Relaxed structures: amorphous Si oxynitride with 76% N

A learned potential made each cell by melting and quenching, and DFT then relaxed it at 0 K.

A cell of the glass, with its volume free (N44O14Si40), relaxed in r2SCAN+rVV10:
98
Lattice="10.4018 0 0 0 10.4018 0 0 0 10.4018" pbc="T T T"
Si 3.188 0.314 0.029
Si 1.163 9.145 0.014
Si 7.692 5.831 0.324
O 7.576 2.215 0.373
N 3.569 6.64 0.44
O 7.688 10.087 0.429
N 8.672 7.247 0.498
O 10.094 1.439 0.559
N 2.474 1.872 0.625
Si 4.687 5.367 0.638
N 8.686 4.505 0.793
Si 8.557 1.051 0.943
N 5.562 8.618 0.948
Si 10.393 7.237 0.976
N 2.785 9.363 1.012
N 6.209 6.032 1.182
Si 3.879 8.121 1.225
N 1.044 5.942 1.358
Si 0.916 2.001 1.532
O 4.711 1.136 1.616
Si 3.685 2.469 1.643
N 4.143 4.128 1.736
N 0.142 8.848 1.663
Si 6.029 7.418 2.22
N 0.281 3.437 2.344
Si 9.063 4.192 2.4
N 8.77 0.607 2.608
N 1.087 0.809 2.782
Si 0.855 5.067 2.772
N 4.387 7.642 2.836
Si 10.286 10.012 2.886
Si 5.07 0.575 3.164
N 9.678 5.639 3.203
N 3.104 2.513 3.272
Si 3.587 4.159 3.42
N 7.609 4.3 3.384
N 6.224 1.827 3.546
N 6.297 9.735 3.512
Si 7.423 0.601 3.603
N 7.116 7.198 3.607
N 2.23 5.156 3.846
Si 2.345 1.112 3.881
N 3.657 10.36 3.878
Si 8.189 5.843 4.042
Si 3.791 8.624 4.116
Si 6.394 3.416 4.199
N 4.884 4.223 4.546
N 2.286 8.039 4.555
N 10.222 9.61 4.623
Si 6.477 8.417 4.692
Si 2.192 6.367 5.092
O 7.889 0.518 5.178
O 1.726 1.344 5.371
N 4.929 8.305 5.365
Si 0.887 8.447 5.419
O 7.077 3.134 5.644
O 8.421 5.793 5.652
N 0.592 6.745 5.674
Si 9.472 0.268 5.801
O 7.373 8.458 6.031
Si 4.234 4.493 6.152
N 3.532 6.085 6.178
Si 7.536 1.801 6.375
N 9.288 1.894 6.357
N 2.92 3.556 6.642
Si 9.763 6.016 6.622
Si 2.36 1.951 6.769
Si 4.517 7.393 6.754
N 1.139 9.056 7.021
O 9.138 9.851 7.117
N 3.459 0.67 7.215
O 5.455 4.253 7.181
N 0.048 4.539 7.171
N 6.428 1.198 7.423
Si 10.021 2.891 7.51
Si 7.405 7.767 7.523
N 5.94 6.773 7.579
N 9.126 7.301 7.661
O 3.689 8.412 7.744
Si 2.563 9.616 7.8
N 1.177 2.39 7.91
Si 1.687 4.121 7.868
Si 10.076 8.796 7.944
Si 4.981 0.789 7.953
Si 5.924 5.216 8.38
O 8.955 2.817 8.739
N 7.177 8.728 8.955
N 2.095 4.925 9.196
N 7.397 4.963 9.202
N 2.04 10.177 9.279
N 9.942 9.432 9.52
N 4.846 0.207 9.559
O 4.897 4.75 9.563
Si 8.151 3.546 9.906
N 1.038 7.511 9.939
Si 8.517 8.747 10.052
Si 6.109 9.532 10.07
Si 2.005 6.132 10.278

A cell of the glass, with its volume free (N44O14Si40), relaxed in r2SCAN+rVV10:
98
Lattice="10.3366 0 0 0 10.3366 0 0 0 10.3366" pbc="T T T"
N 9.709 5.82 0.148
N 2.385 9.588 0.132
Si 0.785 6.833 0.267
N 10.297 0.55 0.564
N 7.77 4.467 0.82
O 3.164 4.15 0.904
Si 4.789 4.194 0.949
Si 9.8 2.143 0.952
Si 9.494 9.384 0.973
Si 2.221 2.867 1.117
N 2.262 6.756 1.174
N 0.361 8.233 1.251
Si 2.1 8.548 1.549
Si 8.663 5.748 1.587
N 5.582 2.827 1.67
N 0.654 3.037 1.84
N 8.388 2.009 1.866
Si 7.257 3.262 1.935
N 5.031 5.595 1.904
N 3.14 1.823 2.076
Si 3.625 6.63 2.173
N 3.788 8.372 2.189
N 8.296 9.592 2.211
N 7.513 6.767 2.44
Si 4.884 1.622 2.69
O 9.709 5.339 2.746
Si 8.151 0.774 3.014
Si 6.295 5.651 3.087
Si 0.328 4.117 3.176
Si 7.966 8.217 3.218
Si 2.486 0.96 3.393
N 7.244 4.208 3.364
N 1.73 9.663 3.356
N 6.577 1.258 3.578
Si 3.65 9.155 3.646
N 4.13 0.434 3.699
O 1.74 4.604 3.658
O 3.406 6.397 3.743
N 9.583 0.683 4.082
N 9.352 8.112 4.154
O 6.686 8.621 4.16
Si 0.071 9.489 4.277
O 1.029 6.782 4.415
N 9.736 3.436 4.52
N 1.809 1.948 4.617
N 5.603 5.651 4.694
Si 8.141 4.052 4.828
Si 2.32 5.806 4.772
Si 0.058 1.921 4.996
N 4.738 2.666 5.143
N 4.221 8.537 5.091
Si 6.195 1.669 5.195
Si 4.787 4.385 5.507
Si 10.298 7.349 5.468
Si 5.823 8.941 5.484
Si 2.996 2.787 5.584
N 3.114 4.469 5.609
N 8.009 5.586 5.789
N 7.359 2.859 5.851
N 0.25 9.005 5.981
Si 6.411 6.134 6.092
O 2.605 10.054 6.148
N 6.179 0.205 6.171
N 2.536 6.814 6.403
Si 3.11 8.419 6.373
N 0.197 1.31 6.591
N 6.032 7.686 6.675
N 0.02 6.262 6.808
Si 1.844 0.85 7.008
N 5.689 4.711 7.11
N 2.687 2.3 7.229
Si 10.056 10.11 7.155
Si 8.829 5.835 7.31
Si 7.087 3.411 7.465
Si 6.892 0.329 7.747
Si 1.625 5.986 7.739
N 8.52 9.988 7.799
N 3.676 8.685 8.005
O 8.19 7.142 8.113
O 6.764 1.945 8.203
O 0.853 4.409 8.175
N 8.25 4.46 8.218
Si 5.262 8.106 8.211
N 1.203 10.159 8.337
N 3.09 4.919 8.432
Si 2.172 3.443 8.478
Si 4.725 5.18 8.582
Si 7.971 8.63 8.718
N 6.359 9.306 8.759
O 5.223 6.685 9.003
N 1.394 7.245 9.003
Si 2.266 8.722 8.985
O 5.317 4.203 9.737
N 1.962 2.242 9.835
Si 8.882 4.4 9.821
Si 1.403 0.576 9.95
O 9.521 2.911 9.887
O 8.662 8.651 10.137

A cell of the glass, with its volume free (N44O14Si40), relaxed in r2SCAN+rVV10:
98
Lattice="10.3696 0 0 0 10.3696 0 0 0 10.3696" pbc="T T T"
O 7.714 4.912 0.19
Si 0.86 4.11 0.285
N 8.667 7.695 0.701
N 9.98 5.148 0.775
N 6.08 6.828 0.79
Si 10.234 6.862 1.044
N 7.049 0.175 1.154
N 3.81 5.65 1.256
N 1.565 9.953 1.281
Si 3.261 9.827 1.492
Si 8.046 9.101 1.629
N 7.814 2.951 1.818
N 1.696 3.739 1.76
Si 8.608 4.414 1.849
O 9.385 9.872 2.011
O 3.704 8.371 2.15
Si 7.141 1.566 2.168
O 0.153 1.723 2.317
Si 3.053 4.577 2.335
Si 0.44 0.142 2.357
Si 6.705 6.828 2.45
Si 3.963 6.817 2.561
N 3.77 0.693 2.652
N 7.99 5.757 2.782
N 0.137 6.954 2.797
N 7.174 8.448 2.912
Si 0.649 3.111 3.003
O 3.93 3.389 3.062
N 9.765 4.159 3.323
N 2.868 5.875 3.475
N 5.395 6.531 3.488
N 6.498 1.199 3.668
Si 3.181 2.078 3.688
Si 9.451 5.777 3.743
N 0.998 9.849 3.799
Si 4.916 0.443 3.942
Si 0.603 8.113 3.943
N 1.643 2.6 4.331
O 5.07 9.287 4.423
Si 6.64 8.824 4.506
N 9.46 8.58 4.741
O 9.299 1.014 4.802
Si 7.656 1.156 4.969
N 4.054 1.452 5.039
Si 10.223 10.068 5.038
Si 2.725 6.208 5.11
N 1.769 7.64 5.126
Si 5.718 6.265 5.168
N 9.439 6.13 5.502
N 6.936 7.454 5.489
O 7.228 10.041 5.466
O 6.328 4.819 5.589
N 1.764 4.988 5.777
Si 1.428 3.333 5.914
Si 8.622 7.638 5.884
N 7.634 2.465 5.993
N 4.224 6.539 6.015
Si 0.315 5.512 6.536
N 0.631 9.781 6.552
Si 3.935 1.888 6.661
Si 6.533 3.626 6.659
N 10.277 3.745 6.732
Si 1.556 8.287 6.697
N 2.374 2.57 7.12
Si 8.872 2.874 7.133
N 5.069 3.062 7.262
N 8.603 8.681 7.315
Si 4.213 7.391 7.537
N 2.96 8.651 7.521
N 0.981 6.816 7.594
Si 9.805 9.799 7.736
O 9.501 1.323 7.759
N 5.374 8.607 7.932
N 4.368 0.823 7.95
N 7.703 3.846 7.992
Si 7.072 8.479 8.217
Si 4.034 9.629 8.467
N 7.278 6.879 8.64
Si 4.897 2.232 8.804
Si 2.192 3.164 8.773
N 3.718 6.577 8.994
O 7.302 9.975 8.981
Si 1.937 6.432 9.072
N 0.282 10.025 9.233
N 1.749 4.76 9.334
Si 10.202 1.314 9.383
Si 6.92 3.901 9.519
O 5.473 4.656 9.533
O 3.559 2.751 9.576
N 6.332 2.225 9.71
N 0.836 2.576 9.712
Si 7.325 0.85 9.988
O 8.809 1.513 10.121
Si 1.537 9.179 10.149
N 3.313 9.586 10.061
Si 7.528 6.66 10.221
Si 4.772 5.958 10.265
N 1.178 7.45 10.326
